Relaxed structures: I4/mmm VNi3(001) on Fm-3m NaF(100)

4 cells of VNi3(001) on 5 of NaF(100), with [010] along [01-3]; the film is strained by +3.1% and +3.1% in the plane and −3.3% along its normal. The learned potential PET-MAD placed the film on the substrate, for up to three pairs of terminations. DFT then relaxed up to 6 Å on each side of the interface, with the rest of the substrate held and the rest of the film rigid, and the same atoms of each slab alone.

The interface (40 F, 40 Na, 48 Ni and 16 V atoms), relaxed in r2SCAN+rVV10:
144
Lattice="3.2144 6.4288 0 -6.4288 3.2144 0 0 0 44.8" pbc="T T F"
F -6.427 3.213 7.138
F -3.212 3.213 7.138
F 0.002 3.213 7.138
F -3.212 6.427 7.138
F 0.002 6.427 7.138
Na -1.607 1.605 7.175
Na -4.821 4.819 7.175
Na -1.607 4.819 7.175
Na 1.608 4.819 7.175
Na -1.607 8.033 7.175
Na -6.423 3.217 9.449
Na -3.209 3.217 9.449
Na 0.006 3.217 9.449
Na -3.209 6.432 9.449
Na 0.006 6.432 9.449
F -1.6 1.611 9.455
F -4.814 4.825 9.455
F -1.6 4.825 9.455
F 1.615 4.825 9.455
F -1.6 8.04 9.455
F 0 0 11.743
Na -1.607 1.607 11.743
F -3.214 3.214 11.743
F 0 3.214 11.743
Na -4.822 4.822 11.743
Na -1.607 4.822 11.743
Na 1.607 4.822 11.743
F -3.214 6.429 11.743
F 0 6.429 11.743
Na -1.607 8.036 11.743
Na 0 0 14.016
F -1.607 1.607 14.016
Na -3.214 3.214 14.016
Na 0 3.214 14.016
F -4.822 4.822 14.016
F -1.607 4.822 14.016
F 1.607 4.822 14.016
Na -3.214 6.429 14.016
Na 0 6.429 14.016
F -1.607 8.036 14.016
F 0 0 16.289
Na -1.607 1.607 16.289
F -3.214 3.214 16.289
F 0 3.214 16.289
Na -4.822 4.822 16.289
Na -1.607 4.822 16.289
Na 1.607 4.822 16.289
F -3.214 6.429 16.289
F 0 6.429 16.289
Na -1.607 8.036 16.289
F -4.823 4.826 18.533
F -1.598 1.586 18.603
Na -3.183 3.214 18.594
Na -0.034 3.223 18.593
F 1.58 4.815 18.602
F -1.619 4.852 18.602
Na -0.001 6.434 18.598
Na -3.211 6.466 18.592
F -1.583 8.051 18.602
Na -3.221 9.615 18.594
Na -4.824 4.83 20.707
Na -1.584 1.532 20.942
F -3.121 3.229 20.897
F -0.1 3.219 20.895
Na 1.519 4.805 20.94
Na -1.636 4.915 20.938
F -0.003 6.438 20.939
F -3.223 6.535 20.895
Na -1.526 8.07 20.941
F -3.212 9.555 20.898
F -4.826 4.837 22.759
Na -0.155 2.79 23.239
Na -5.994 3.08 23.24
Na -3.067 3.672 23.241
Na -3.662 6.597 23.24
Na -0.006 6.446 23.343
F -1.302 1.015 23.506
F 0.99 4.528 23.507
F -1.925 5.451 23.509
F -1.003 8.365 23.51
V -0.976 0.872 25.661
V -4.074 2.264 25.661
V 0.845 4.202 25.661
V -2.253 5.597 25.662
Ni -4.829 4.843 25.771
Ni -1.614 3.235 25.854
Ni -3.222 8.056 25.854
Ni -0.007 6.449 26.034
Ni 0.014 2.428 27.412
Ni -5.629 3.256 27.411
Ni -3.243 4.042 27.411
Ni -4.029 6.428 27.412
Ni -2.404 1.674 27.515
Ni -0.825 4.795 27.515
Ni 1.647 5.631 27.515
Ni -1.661 7.267 27.515
Ni -0.787 0.839 29.172
Ni -4.04 2.455 29.172
V -1.615 3.235 29.209
Ni 0.81 4.015 29.172
V -4.829 4.842 29.184
Ni -2.442 5.631 29.172
V -0.008 6.449 29.185
V -3.222 8.057 29.209
Ni -2.418 1.628 30.899
Ni -0.008 2.432 30.899
Ni -5.633 3.235 30.899
Ni -3.222 4.039 30.899
Ni -0.811 4.842 30.899
Ni 1.6 5.646 30.899
Ni -4.026 6.45 30.899
Ni -1.615 7.253 30.899
V -0.811 0.824 32.618
V -4.026 2.432 32.618
Ni -1.615 3.235 32.618
V 0.796 4.039 32.618
Ni -4.829 4.842 32.618
V -2.418 5.646 32.618
Ni -0.008 6.45 32.618
Ni -3.222 8.057 32.618
Ni -2.417 1.627 34.314
Ni -0.007 2.43 34.314
Ni -5.632 3.234 34.314
Ni -3.221 4.037 34.314
Ni -0.81 4.841 34.314
Ni 1.6 5.645 34.314
Ni -4.025 6.448 34.314
Ni -1.614 7.252 34.314
Ni -0.811 0.824 36.052
Ni -4.026 2.431 36.052
V -1.613 3.236 36.059
Ni 0.796 4.038 36.052
V -4.828 4.843 36.059
Ni -2.418 5.645 36.052
V -0.006 6.45 36.059
V -3.22 8.058 36.059
Ni -2.417 1.627 37.634
Ni -0.005 2.431 37.634
Ni -5.632 3.235 37.634
Ni -3.22 4.038 37.634
Ni -0.81 4.842 37.634
Ni 1.602 5.645 37.634
Ni -4.025 6.449 37.634
Ni -1.612 7.252 37.634

The strained slab of I4/mmm VNi3(001) alone (48 Ni and 16 V atoms), relaxed in r2SCAN+rVV10:
64
Lattice="3.2144 6.4288 0 -6.4288 3.2144 0 0 0 25.6" pbc="T T F"
V -0.82 0.833 6.858
V -4.026 2.44 6.859
Ni -1.621 3.241 6.897
V 0.798 4.046 6.859
Ni -4.834 4.85 6.898
V -2.428 5.656 6.859
Ni -0.012 6.457 6.897
Ni -3.229 8.062 6.898
Ni -2.424 1.635 8.538
Ni -0.013 2.438 8.537
Ni -5.639 3.242 8.536
Ni -3.227 4.045 8.537
Ni -0.817 4.85 8.534
Ni 1.594 5.653 8.538
Ni -4.031 6.456 8.54
Ni -1.62 7.26 8.536
Ni -0.817 0.832 10.265
Ni -4.032 2.439 10.265
V -1.62 3.243 10.294
Ni 0.789 4.047 10.265
V -4.836 4.849 10.295
Ni -2.423 5.653 10.265
V -0.014 6.456 10.295
V -3.227 8.064 10.295
Ni -2.424 1.635 11.987
Ni -0.013 2.438 11.987
Ni -5.638 3.242 11.987
Ni -3.228 4.045 11.987
Ni -0.817 4.849 11.987
Ni 1.594 5.653 11.987
Ni -4.031 6.456 11.987
Ni -1.62 7.26 11.987
V -0.817 0.831 13.705
V -4.031 2.438 13.705
Ni -1.62 3.242 13.705
V 0.79 4.045 13.705
Ni -4.835 4.849 13.705
V -2.424 5.653 13.705
Ni -0.013 6.456 13.705
Ni -3.228 8.063 13.705
Ni -2.423 1.633 15.401
Ni -0.013 2.437 15.402
Ni -5.638 3.24 15.401
Ni -3.227 4.044 15.402
Ni -0.816 4.848 15.401
Ni 1.594 5.651 15.402
Ni -4.03 6.455 15.401
Ni -1.62 7.258 15.402
Ni -0.817 0.83 17.139
Ni -4.031 2.437 17.139
V -1.619 3.243 17.146
Ni 0.79 4.045 17.139
V -4.833 4.85 17.146
Ni -2.424 5.652 17.139
V -0.012 6.457 17.146
V -3.226 8.064 17.146
Ni -2.423 1.634 18.722
Ni -0.011 2.437 18.721
Ni -5.637 3.241 18.722
Ni -3.225 4.045 18.721
Ni -0.816 4.848 18.722
Ni 1.596 5.652 18.721
Ni -4.03 6.456 18.722
Ni -1.618 7.259 18.721

The interface (40 F, 40 Na, 48 Ni and 16 V atoms), relaxed in r2SCAN+rVV10:
144
Lattice="3.2144 6.4288 0 -6.4288 3.2144 0 0 0 44.8" pbc="T T F"
Na -1.607 1.605 7.201
F -6.427 3.213 7.165
F -3.212 3.213 7.165
F 0.002 3.213 7.165
Na -4.821 4.819 7.201
Na -1.607 4.819 7.201
Na 1.608 4.819 7.201
F -3.212 6.427 7.165
F 0.002 6.427 7.165
Na -1.607 8.033 7.201
F -1.6 1.611 9.481
Na -6.423 3.217 9.475
Na -3.209 3.217 9.475
Na 0.006 3.217 9.475
F -4.814 4.825 9.481
F -1.6 4.825 9.481
F 1.615 4.825 9.481
Na -3.209 6.432 9.475
Na 0.006 6.432 9.475
F -1.6 8.04 9.481
F 0 0 11.769
Na -1.607 1.607 11.769
F -3.214 3.214 11.769
F 0 3.214 11.769
Na -4.822 4.822 11.769
Na -1.607 4.822 11.769
Na 1.607 4.822 11.769
F -3.214 6.429 11.769
F 0 6.429 11.769
Na -1.607 8.036 11.769
Na 0 0 14.042
F -1.607 1.607 14.042
Na -3.214 3.214 14.042
Na 0 3.214 14.042
F -4.822 4.822 14.042
F -1.607 4.822 14.042
F 1.607 4.822 14.042
Na -3.214 6.429 14.042
Na 0 6.429 14.042
F -1.607 8.036 14.042
F 0 0 16.315
Na -1.607 1.607 16.315
F -3.214 3.214 16.315
F 0 3.214 16.315
Na -4.822 4.822 16.315
Na -1.607 4.822 16.315
Na 1.607 4.822 16.315
F -3.214 6.429 16.315
F 0 6.429 16.315
Na -1.607 8.036 16.315
F -1.603 1.606 18.597
Na -3.217 3.211 18.595
Na 0.003 3.216 18.595
F -4.82 4.822 18.599
F -1.609 4.823 18.591
F 1.608 4.824 18.607
Na -3.215 6.434 18.605
Na 0.001 6.429 18.604
F -1.605 8.034 18.607
Na -3.212 9.639 18.607
Na -1.605 1.609 20.874
F -3.222 3.212 20.872
F 0.01 3.22 20.873
Na -4.82 4.825 20.881
Na -1.607 4.819 20.857
Na 1.61 4.818 20.915
F -3.205 6.447 20.897
F 0.003 6.427 20.896
Na -1.599 8.041 20.913
F -3.214 9.629 20.903
F -1.649 1.577 23.116
F -4.84 4.839 23.134
F -1.579 4.827 23.082
Na -0.018 0.026 23.198
Na -0.021 3.188 23.156
Na -3.213 3.255 23.157
Na -3.168 6.411 23.188
Na 0.007 6.409 23.185
F 1.669 4.779 23.32
F -1.612 8.094 23.327
Ni 2.118 4.574 25.722
Ni -1.802 8.556 25.721
Ni 0.582 1.384 25.827
Ni 1.359 7.022 25.831
Ni -2.62 2.974 25.922
Ni -0.263 3.777 25.922
Ni -3.449 5.343 25.889
Ni -1.057 6.148 25.892
Ni -1.019 2.137 27.433
V 1.377 2.984 27.432
Ni -4.29 3.728 27.404
Ni 0.596 5.395 27.409
V 2.987 6.156 27.365
Ni -2.688 7.024 27.374
V -0.261 7.782 27.436
V -1.858 4.577 27.491
Ni 0.567 1.346 29.171
Ni -2.657 2.955 29.168
Ni -0.232 3.77 29.169
Ni 2.172 4.578 29.171
Ni -3.465 5.378 29.16
Ni -1.05 6.188 29.161
Ni 1.373 6.979 29.171
Ni -1.86 8.584 29.17
V -1.046 2.16 30.869
Ni 1.365 2.963 30.869
V -4.26 3.767 30.869
Ni -1.849 4.571 30.869
V 0.562 5.374 30.869
Ni 2.972 6.178 30.869
V -2.653 6.981 30.869
Ni -0.242 7.785 30.869
Ni 0.561 1.356 32.587
Ni -2.653 2.963 32.587
Ni -0.242 3.767 32.587
Ni 2.169 4.571 32.587
Ni -3.456 5.374 32.587
Ni -1.046 6.178 32.587
Ni 1.365 6.981 32.587
Ni -1.849 8.588 32.587
Ni -1.043 2.162 34.299
V 1.362 2.966 34.276
Ni -4.257 3.769 34.299
V -1.852 4.573 34.276
Ni 0.564 5.377 34.299
V 2.969 6.18 34.276
Ni -2.65 6.984 34.299
V -0.245 7.787 34.276
Ni 0.562 1.356 36.023
Ni -2.652 2.963 36.023
Ni -0.24 3.765 36.022
Ni 2.169 4.57 36.023
Ni -3.455 5.373 36.022
Ni -1.045 6.178 36.023
Ni 1.367 6.98 36.022
Ni -1.848 8.587 36.022
V -1.043 2.161 37.697
Ni 1.367 2.963 37.671
V -4.258 3.768 37.697
Ni -1.847 4.57 37.671
V 0.564 5.375 37.697
Ni 2.974 6.178 37.671
V -2.651 6.983 37.697
Ni -0.24 7.785 37.671

The strained slab of I4/mmm VNi3(001) alone (48 Ni and 16 V atoms), relaxed in r2SCAN+rVV10:
64
Lattice="3.2144 6.4288 0 -6.4288 3.2144 0 0 0 25.6" pbc="T T F"
Ni 0.56 1.353 6.872
Ni -2.654 2.96 6.872
Ni -0.243 3.764 6.872
Ni 2.167 4.568 6.872
Ni -3.458 5.371 6.872
Ni -1.047 6.175 6.872
Ni 1.364 6.978 6.872
Ni -1.851 8.585 6.872
Ni -1.047 2.157 8.427
Ni -4.261 3.764 8.427
Ni 0.56 5.371 8.427
Ni -2.655 6.979 8.427
V 1.363 2.961 8.46
V -1.851 4.567 8.459
V 2.97 6.175 8.459
V -0.244 7.782 8.46
Ni 0.56 1.353 10.193
Ni -2.655 2.961 10.194
Ni -0.244 3.764 10.193
Ni 2.167 4.568 10.193
Ni -3.458 5.371 10.193
Ni -1.048 6.175 10.193
Ni 1.363 6.979 10.193
Ni -1.851 8.586 10.193
V -1.048 2.157 11.894
Ni 1.363 2.961 11.894
V -4.262 3.764 11.894
Ni -1.851 4.568 11.894
V 0.56 5.372 11.894
Ni 2.97 6.175 11.894
V -2.655 6.979 11.894
Ni -0.244 7.782 11.894
Ni 0.56 1.354 13.612
Ni -2.655 2.961 13.612
Ni -0.244 3.764 13.612
Ni 2.167 4.568 13.612
Ni -3.458 5.372 13.612
Ni -1.048 6.175 13.612
Ni 1.363 6.979 13.612
Ni -1.851 8.586 13.612
Ni -1.045 2.16 15.324
V 1.36 2.963 15.301
Ni -4.259 3.767 15.324
V -1.854 4.57 15.301
Ni 0.562 5.374 15.324
V 2.967 6.178 15.301
Ni -2.652 6.981 15.324
V -0.247 7.785 15.301
Ni 0.56 1.353 17.048
Ni -2.654 2.961 17.048
Ni -0.242 3.763 17.047
Ni 2.168 4.568 17.048
Ni -3.457 5.37 17.047
Ni -1.047 6.175 17.048
Ni 1.365 6.977 17.047
Ni -1.85 8.584 17.047
V -1.045 2.158 18.722
Ni 1.365 2.961 18.696
V -4.26 3.766 18.722
Ni -1.849 4.568 18.696
V 0.562 5.373 18.722
Ni 2.972 6.175 18.696
V -2.652 6.98 18.722
Ni -0.242 7.782 18.696
